Relaxed structures from a DFT study of the reaction N-H* + AlMe2Cl → N-AlMeCl* + CH4 (first ligand exchange) on β-Si3N4(0001) with 6.0 NH2 and 6.0 NH per nm²

They can include metastable forms and reference structures, such as a clean host or a free molecule. Learned potentials proposed many of the starting structures, and made any amorphous part.

A slab (AlCClH47N69Si45), relaxed in r2SCAN+rVV10 with the first 60 atoms held:
164
Lattice="13.1581 0 0 -6.5791 11.3953 0 0 0 25" pbc="T T F"
H 10.907 0.976 6
H 6.859 1.361 6
H 1.971 1.461 6
H 4.328 4.775 6
H 0.28 5.159 6
H 8.55 5.26 6
H -2.251 8.573 6
H 6.859 8.958 6
H 1.971 9.058 6
H 4.546 1.866 6.36
H -0.657 2.727 6.36
H 9.269 3.005 6.359
H -2.033 5.664 6.36
H 5.922 6.525 6.36
H 2.689 6.803 6.359
H 4.546 9.463 6.36
H -0.657 10.323 6.36
H -3.89 10.602 6.359
N 8.772 0 7.197
Si 10.487 0.212 7.197
Si 7.731 1.379 7.197
Si 1.52 2.207 7.197
N -0.203 2.392 7.197
N 4.609 2.426 7.197
N 8.752 2.779 7.197
N 2.193 3.798 7.197
Si 3.908 4.011 7.197
Si 1.152 5.177 7.197
Si 8.099 6.006 7.197
N -1.97 6.225 7.197
N 6.376 6.191 7.197
N 2.173 6.577 7.197
N -4.386 7.597 7.197
Si -2.672 7.809 7.197
Si 7.731 8.975 7.197
Si 1.52 9.804 7.197
N -0.203 9.989 7.197
N 4.609 10.023 7.197
N -4.406 10.375 7.197
N 4.386 0 8.649
N 10.985 1.02 8.649
N 1.97 1.372 8.649
N 6.783 1.406 8.649
Si 5.059 1.591 8.649
Si -1.152 2.42 8.649
Si 9.251 3.586 8.649
N -2.193 3.799 8.649
N 4.406 4.818 8.649
N 0.203 5.205 8.649
N 8.549 5.171 8.649
Si -1.52 5.389 8.649
Si 5.427 6.218 8.649
Si 2.672 7.384 8.649
N 4.386 7.597 8.649
N -2.173 8.617 8.649
N 1.97 8.969 8.649
N 6.782 9.003 8.649
Si 5.059 9.188 8.649
Si -1.152 10.017 8.649
Si -3.908 11.183 8.649
Si 10.492 0.194 10.097
Si 7.74 1.384 10.092
Si 1.504 2.209 10.106
N -0.222 2.4 10.088
N 4.614 2.41 10.096
N 8.745 2.797 10.099
N 2.194 3.798 10.13
Si 3.913 4 10.103
Si 1.158 5.187 10.101
Si 8.087 6.007 10.105
N -1.961 6.215 10.098
N 6.363 6.188 10.095
N 2.187 6.58 10.086
N -4.379 7.597 10.137
Si -2.659 7.804 10.104
Si 7.742 8.985 10.103
Si 1.506 9.802 10.094
N -0.219 9.997 10.103
N 4.627 10.009 10.095
N -4.394 10.389 10.1
N 2.193 11.393 10.117
N 10.975 1.011 11.54
N 6.787 1.395 11.542
Si 5.07 1.58 11.55
Si -1.195 2.423 11.528
Si 2.675 7.393 11.544
N 1.967 8.964 11.524
N 1.946 1.383 11.567
Si 9.215 3.599 11.572
N 10.931 3.809 11.649
N 4.429 4.786 11.562
N 0.208 5.211 11.551
N 8.523 5.182 11.57
Si -1.509 5.386 11.56
Si 5.424 6.202 11.561
N 4.394 7.591 11.646
N -2.159 8.613 11.56
N 6.808 9.004 11.56
Si 5.086 9.18 11.558
Si -1.119 10.008 11.601
Si -3.914 11.207 11.559
N -2.19 11.39 11.678
N -0.203 2.444 12.891
N 6.432 6.229 12.946
N 2.182 6.491 12.907
N 4.606 10.053 12.94
N -4.414 10.328 12.936
Si 10.502 0.219 13.008
Si 7.735 1.291 12.978
Si 1.471 2.221 13.028
N 4.573 2.438 12.952
N 8.703 2.706 12.96
Si 3.893 4.017 13.022
Si 1.143 5.142 13.014
Si 8.125 6.02 13.033
N -1.999 6.265 12.953
Si -2.668 7.834 13.004
Si 7.722 8.965 13.033
Si 1.543 9.77 13
N -0.149 10.017 13.003
N 2.221 11.363 13.142
N 2.196 3.78 13.165
N -4.365 7.615 13.208
H 4.161 1.79 13.617
H 9.479 2.639 13.622
H -0.561 3.056 13.619
H -2.429 5.633 13.628
H 2.931 6.459 13.597
H 6.075 6.896 13.628
H 4.116 9.427 13.589
H -3.829 10.53 13.738
N 2.27 8.916 14.313
N 6.704 1.12 14.421
N 10.901 1.134 14.42
N 4.33 4.913 14.427
N 0.164 5.057 14.427
N 8.702 5.187 14.43
H 1.939 7.97 14.442
N 6.741 8.894 14.443
N 1.67 1.464 14.539
H 6.046 1.89 14.512
N -2.043 8.681 14.465
H 11.875 1.343 14.591
H 8.401 4.234 14.569
H 5.304 5.125 14.583
H -0.504 5.782 14.63
H 6.023 9.586 14.589
Al -0.93 10.598 14.606
H 1.363 0.512 14.655
H -1.238 8.153 14.8
H 2.416 1.682 15.173
H -2.73 8.634 15.214
H 2.152 9.411 15.188
H 10.458 0.787 15.261
H 7.288 1.102 15.255
H 0.613 4.703 15.258
H 3.855 4.659 15.28
H 8.677 5.715 15.291
H 7.174 8.585 15.3
H -3.435 11.097 15.511
C 4.17 0.048 15.635
H 4.157 1.141 15.649
Cl 0.243 9.942 16.401
H -2.126 11.151 16.652

A slab (AlCClH47N69Si45), relaxed in r2SCAN+rVV10 with the first 60 atoms held:
164
Lattice="13.1581 0 0 -6.5791 11.3953 0 0 0 25" pbc="T T F"
H 10.907 0.976 6
H 6.859 1.361 6
H 1.971 1.461 6
H 4.328 4.775 6
H 0.28 5.159 6
H 8.55 5.26 6
H -2.251 8.573 6
H 6.859 8.958 6
H 1.971 9.058 6
H 4.546 1.866 6.36
H -0.657 2.727 6.36
H 9.269 3.005 6.359
H -2.033 5.664 6.36
H 5.922 6.525 6.36
H 2.689 6.803 6.359
H 4.546 9.463 6.36
H -0.657 10.323 6.36
H -3.89 10.602 6.359
N 8.772 0 7.197
Si 10.487 0.212 7.197
Si 7.731 1.379 7.197
Si 1.52 2.207 7.197
N -0.203 2.392 7.197
N 4.609 2.426 7.197
N 8.752 2.779 7.197
N 2.193 3.798 7.197
Si 3.908 4.011 7.197
Si 1.152 5.177 7.197
Si 8.099 6.006 7.197
N -1.97 6.225 7.197
N 6.376 6.191 7.197
N 2.173 6.577 7.197
N -4.386 7.597 7.197
Si -2.672 7.809 7.197
Si 7.731 8.975 7.197
Si 1.52 9.804 7.197
N -0.203 9.989 7.197
N 4.609 10.023 7.197
N -4.406 10.375 7.197
N 4.386 0 8.649
N 10.985 1.02 8.649
N 1.97 1.372 8.649
N 6.783 1.406 8.649
Si 5.059 1.591 8.649
Si -1.152 2.42 8.649
Si 9.251 3.586 8.649
N -2.193 3.799 8.649
N 4.406 4.818 8.649
N 0.203 5.205 8.649
N 8.549 5.171 8.649
Si -1.52 5.389 8.649
Si 5.427 6.218 8.649
Si 2.672 7.384 8.649
N 4.386 7.597 8.649
N -2.173 8.617 8.649
N 1.97 8.969 8.649
N 6.782 9.003 8.649
Si 5.059 9.188 8.649
Si -1.152 10.017 8.649
Si -3.908 11.183 8.649
N 8.773 0.001 10.116
Si 10.493 0.199 10.095
Si 7.738 1.387 10.101
Si 1.506 2.209 10.099
N -0.219 2.391 10.099
N 4.621 2.414 10.097
N 8.761 2.791 10.094
N 2.195 3.797 10.12
Si 3.915 4 10.102
Si 1.164 5.187 10.097
Si 8.093 6.003 10.098
N -1.955 6.212 10.096
N 6.367 6.189 10.098
N 2.18 6.592 10.097
N -4.383 7.593 10.114
Si -2.666 7.793 10.096
Si 7.737 8.976 10.091
Si 1.508 9.808 10.104
N -0.22 9.992 10.091
N 4.625 10.01 10.115
N -4.41 10.388 10.099
N 10.959 1.03 11.545
Si 9.263 3.597 11.547
N 8.579 5.182 11.542
N -2.182 8.602 11.546
N 6.797 8.955 11.542
Si -1.184 10.012 11.537
N 1.943 1.379 11.553
N 6.798 1.41 11.557
Si 5.079 1.585 11.559
Si -1.158 2.403 11.565
N 4.4 4.809 11.559
N 0.225 5.211 11.551
Si -1.491 5.387 11.555
Si 5.413 6.214 11.551
Si 2.67 7.414 11.553
N 4.384 7.599 11.639
N 1.961 8.987 11.56
Si 5.074 9.195 11.61
Si -3.934 11.199 11.564
N 4.364 0.004 11.651
N -2.178 3.8 11.663
N 4.586 2.454 12.95
N 8.744 2.719 12.92
N 6.431 6.173 12.93
N -1.971 6.26 12.944
N 2.164 6.535 12.932
N -0.185 10.008 12.904
Si 10.471 0.153 12.957
Si 7.733 1.342 13.026
Si 1.546 2.207 13.023
N -0.166 2.387 12.973
Si 3.891 4.013 13.01
Si 1.148 5.169 13.015
Si 8.126 5.979 13.01
Si -2.657 7.822 13.016
Si 7.752 8.913 12.962
Si 1.498 9.794 13.037
N 4.688 10.065 13.012
N -4.458 10.322 12.954
N 2.188 3.807 13.141
N -4.36 7.566 13.148
N 2.2 11.37 13.136
H 4.101 1.826 13.597
H -0.473 3.114 13.622
H -2.353 5.628 13.644
H 9.361 2.873 13.707
H 5.875 5.913 13.745
H 2.778 6.712 13.717
H -3.74 10.347 13.675
H -0.588 10.554 13.656
H 6.225 7.919 14.307
N 2.223 1.43 14.4
N 0.172 5.081 14.436
N 8.632 5.159 14.444
N -2.256 8.717 14.435
N 6.701 8.82 14.404
N 11.063 0.704 14.537
N 6.859 1.35 14.497
H 11.868 1.325 14.524
N 4.428 4.818 14.468
N 1.714 9.028 14.543
H 5.974 1.819 14.591
H -0.476 5.829 14.635
H 1.35 8.09 14.628
H 1.784 0.575 14.721
H 8.208 4.268 14.66
H -1.285 8.87 14.667
Al 5.296 10.159 14.835
H 5.182 4.341 14.948
H 2.602 9.102 15.014
H 3.705 5.024 15.143
H 7.005 0.613 15.169
H 10.388 1.028 15.219
H 2.261 2.056 15.196
H 7.288 8.751 15.233
H 0.632 4.748 15.271
H 8.676 5.743 15.268
H -2.796 8.496 15.26
H 4.008 8.124 15.918
C 4.337 9.123 16.233
Cl -6.315 11.156 16.224
H 3.49 9.6 16.735
H 5.084 8.961 17.017

A slab (AlCClH47N69Si45), relaxed in r2SCAN+rVV10 with the first 60 atoms held:
164
Lattice="13.1581 0 0 -6.5791 11.3953 0 0 0 25" pbc="T T F"
H 10.907 0.976 6
H 6.859 1.361 6
H 1.971 1.461 6
H 4.328 4.775 6
H 0.28 5.159 6
H 8.55 5.26 6
H -2.251 8.573 6
H 6.859 8.958 6
H 1.971 9.058 6
H 4.546 1.866 6.36
H -0.657 2.727 6.36
H 9.268 3.005 6.359
H -2.033 5.664 6.36
H 5.922 6.525 6.36
H 2.69 6.803 6.359
H 4.546 9.463 6.36
H -0.657 10.323 6.36
H -3.89 10.602 6.359
N 8.772 0 7.197
Si 10.487 0.212 7.197
Si 7.731 1.378 7.197
Si 1.52 2.207 7.197
N -0.203 2.392 7.197
N 4.609 2.426 7.197
N 8.752 2.779 7.197
N 2.193 3.798 7.197
Si 3.908 4.011 7.197
Si 1.152 5.177 7.197
Si 8.099 6.006 7.197
N -1.97 6.225 7.197
N 6.376 6.19 7.197
N 2.173 6.577 7.197
N -4.386 7.597 7.197
Si -2.672 7.809 7.197
Si 7.731 8.975 7.197
Si 1.52 9.804 7.197
N -0.203 9.989 7.197
N 4.609 10.023 7.197
N -4.406 10.375 7.197
N 4.386 0 8.649
N 10.985 1.02 8.649
N 1.97 1.372 8.649
N 6.782 1.406 8.649
Si 5.059 1.591 8.649
Si -1.152 2.42 8.649
Si 9.251 3.586 8.649
N -2.193 3.798 8.649
N 4.406 4.818 8.649
N 0.203 5.205 8.649
N 8.549 5.171 8.649
Si -1.52 5.39 8.649
Si 5.427 6.218 8.649
Si 2.672 7.384 8.649
N 4.386 7.597 8.649
N -2.173 8.617 8.649
N 1.97 8.969 8.649
N 6.782 9.003 8.649
Si 5.059 9.188 8.649
Si -1.152 10.017 8.649
Si -3.908 11.183 8.649
N 8.773 0.001 10.117
Si 10.493 0.203 10.091
Si 7.743 1.392 10.096
Si 1.509 2.207 10.101
N -0.213 2.404 10.086
N 4.61 2.406 10.087
N 8.753 2.802 10.095
N 2.193 3.799 10.128
Si 3.914 3.998 10.11
Si 1.158 5.187 10.103
Si 8.083 6.01 10.103
N -1.962 6.215 10.095
N 6.356 6.193 10.104
N 2.184 6.59 10.098
N -4.389 7.602 10.135
Si -2.667 7.798 10.104
Si 7.729 8.987 10.102
Si 1.512 9.807 10.094
N -0.215 9.972 10.101
N 4.611 10.01 10.101
N -4.402 10.386 10.097
N 10.977 1.037 11.516
N 6.793 1.401 11.538
Si 5.075 1.548 11.525
Si -1.162 2.424 11.541
N 1.982 8.981 11.546
N 1.959 1.368 11.551
Si 9.243 3.616 11.555
N -2.194 3.812 11.647
N 4.404 4.791 11.575
N 0.219 5.238 11.561
N 8.536 5.195 11.56
Si -1.504 5.397 11.562
Si 5.407 6.201 11.566
Si 2.677 7.397 11.555
N -2.17 8.587 11.57
N 6.777 9.012 11.557
Si 5.049 9.219 11.595
Si -1.142 9.976 11.574
Si -3.912 11.19 11.56
N 4.388 7.603 11.67
N -2.185 11.355 11.65
N -0.143 2.428 12.912
N 4.562 2.392 12.889
N 8.722 2.765 12.938
N 6.414 6.202 12.947
N -2.03 6.253 12.949
Si 10.495 0.263 12.983
Si 7.711 1.392 13.006
Si 1.548 2.213 13.014
Si 3.916 3.951 13.036
Si 1.153 5.159 13.022
Si 8.103 5.999 13.035
N 2.177 6.539 12.957
Si -2.699 7.82 13.032
Si 7.707 8.958 12.996
Si 1.601 9.849 12.984
N -0.112 9.977 12.964
N 4.568 10.084 12.978
N -4.429 10.325 12.954
N 8.782 0.046 13.146
N 2.2 3.804 13.155
N 8.744 7.601 13.202
H 4.211 1.775 13.615
H 9.502 2.669 13.595
H -0.483 3.102 13.597
H -2.43 5.611 13.632
H 2.925 6.531 13.648
H -3.658 10.253 13.621
H -0.444 10.683 13.625
H 5.926 6.513 13.783
N 10.875 1.286 14.325
N 6.72 1.283 14.42
N 2.113 1.415 14.428
N 0.15 5.075 14.422
N 8.658 5.188 14.449
N -2.27 8.741 14.43
N 2.291 9.066 14.431
H 11.853 1.48 14.479
H 2.012 8.092 14.521
N 6.672 9.094 14.47
H 1.871 0.462 14.633
H 6.044 2.017 14.586
H 8.39 4.224 14.584
N 4.452 4.437 14.579
H -0.509 5.822 14.585
H -1.292 8.951 14.564
H 5.434 4.647 14.692
Al 4.514 9.293 14.66
H 6.873 10.013 14.865
H 3.92 5.095 15.122
H 10.444 0.989 15.188
H 2.263 1.98 15.25
H 6.974 8.421 15.17
H 7.239 1.079 15.263
H 0.611 4.789 15.273
H 8.619 5.717 15.308
H -2.705 8.436 15.289
H 1.958 9.551 15.262
Cl 4.504 7.268 15.585
C 4.542 10.381 16.324
H 5.311 11.16 16.356
H 3.595 10.878 16.569
H 4.742 9.706 17.163

A slab (AlCClH47N69Si45), relaxed in r2SCAN+rVV10 with the first 60 atoms held:
164
Lattice="13.1581 0 0 -6.5791 11.3953 0 0 0 25" pbc="T T F"
H 10.907 0.976 6
H 6.859 1.361 6
H 1.971 1.461 6
H 4.328 4.775 6
H 0.28 5.159 6
H 8.55 5.26 6
H -2.251 8.573 6
H 6.859 8.958 6
H 1.971 9.058 6
H 4.546 1.866 6.36
H -0.657 2.727 6.36
H 9.268 3.005 6.359
H -2.033 5.664 6.36
H 5.922 6.525 6.36
H 2.69 6.803 6.359
H 4.546 9.463 6.36
H -0.657 10.323 6.36
H -3.89 10.602 6.359
N 8.772 0 7.197
Si 10.487 0.212 7.197
Si 7.731 1.378 7.197
Si 1.52 2.207 7.197
N -0.203 2.392 7.197
N 4.609 2.426 7.197
N 8.752 2.779 7.197
N 2.193 3.798 7.197
Si 3.908 4.011 7.197
Si 1.152 5.177 7.197
Si 8.099 6.006 7.197
N -1.97 6.225 7.197
N 6.376 6.19 7.197
N 2.173 6.577 7.197
N -4.386 7.597 7.197
Si -2.672 7.809 7.197
Si 7.731 8.975 7.197
Si 1.52 9.804 7.197
N -0.203 9.989 7.197
N 4.609 10.023 7.197
N -4.406 10.375 7.197
N 4.386 0 8.649
N 10.985 1.02 8.649
N 1.97 1.372 8.649
N 6.782 1.406 8.649
Si 5.059 1.591 8.649
Si -1.152 2.42 8.649
Si 9.251 3.586 8.649
N -2.193 3.798 8.649
N 4.406 4.818 8.649
N 0.203 5.205 8.649
N 8.549 5.171 8.649
Si -1.52 5.39 8.649
Si 5.427 6.218 8.649
Si 2.672 7.384 8.649
N 4.386 7.597 8.649
N -2.173 8.617 8.649
N 1.97 8.969 8.649
N 6.782 9.003 8.649
Si 5.059 9.188 8.649
Si -1.152 10.017 8.649
Si -3.908 11.183 8.649
Si 10.491 0.201 10.103
Si 7.738 1.39 10.103
Si 1.505 2.208 10.102
N -0.219 2.392 10.095
N 4.617 2.414 10.095
N 8.761 2.792 10.095
N 2.192 3.799 10.132
Si 3.914 3.998 10.102
Si 1.158 5.189 10.102
Si 8.086 6.006 10.102
N -1.962 6.211 10.095
N 6.361 6.19 10.095
N 2.182 6.59 10.094
N -4.385 7.597 10.132
Si -2.664 7.798 10.102
Si 7.739 8.986 10.101
Si 1.505 9.803 10.105
N -0.22 9.988 10.094
N 4.616 10.01 10.095
N -4.4 10.389 10.094
N 2.192 11.393 10.132
N 4.383 0.002 11.644
N 10.99 1.001 11.556
N 1.95 1.376 11.556
N 6.795 1.422 11.557
Si 5.077 1.586 11.556
Si -1.164 2.407 11.557
Si 9.245 3.601 11.557
N -2.193 3.798 11.649
N 4.412 4.8 11.557
N 0.216 5.223 11.559
N 8.531 5.175 11.557
Si -1.506 5.385 11.558
Si 5.418 6.206 11.556
Si 2.67 7.401 11.552
N 4.388 7.597 11.65
N -2.168 8.6 11.557
N 1.944 8.969 11.565
N 6.795 9.016 11.556
Si 5.077 9.185 11.553
Si -1.166 10.008 11.554
Si -3.913 11.2 11.555
N -0.156 2.42 12.937
N 4.566 2.449 12.939
N 8.751 2.727 12.939
N 6.422 6.22 12.939
N -2.019 6.251 12.939
N 2.201 6.505 12.937
N -0.164 10.034 12.934
N 4.56 10.053 12.933
N -4.405 10.322 12.937
Si 10.473 0.233 13.024
Si 7.719 1.365 13.026
Si 1.537 2.205 13.021
Si 3.9 4.018 13.017
Si 1.145 5.153 13.019
Si 8.117 6.006 13.022
Si -2.682 7.825 13.02
Si 7.725 8.96 13.017
Si 1.527 9.817 13.029
N 8.771 0.002 13.178
N 2.196 3.794 13.184
N 8.771 7.597 13.186
H 4.157 1.816 13.626
H 9.505 2.684 13.624
H -0.505 3.082 13.629
H -2.434 5.618 13.622
H 2.993 6.389 13.573
H 6.081 6.896 13.621
H 4.193 9.413 13.631
H -3.648 10.278 13.62
H -0.504 10.716 13.613
H 1.858 7.916 14.191
N 10.912 1.125 14.429
N 6.729 1.285 14.434
N 2.098 1.376 14.429
N 4.336 4.929 14.425
N 0.149 5.103 14.429
N 8.677 5.176 14.429
N -2.238 8.728 14.425
N 1.965 8.91 14.43
N 6.721 8.904 14.43
H -1.259 8.945 14.544
H 1.788 0.424 14.566
H 11.886 1.331 14.59
H 6.07 2.031 14.599
H 8.37 4.224 14.57
H 5.319 5.129 14.552
H -0.518 5.851 14.555
H 6.103 9.692 14.569
H 10.428 0.862 15.277
H 7.221 1.021 15.278
H 2.038 1.911 15.284
H 3.921 4.581 15.278
H 0.644 4.9 15.286
H 8.627 5.712 15.284
H -2.658 8.406 15.285
H 7.233 8.694 15.277
Al 2.19 9.126 16.158
H 2.738 6.74 16.795
Cl 2.244 11.073 17.004
C 2.371 7.609 17.347
H 1.404 7.337 17.78
H 3.049 7.8 18.181
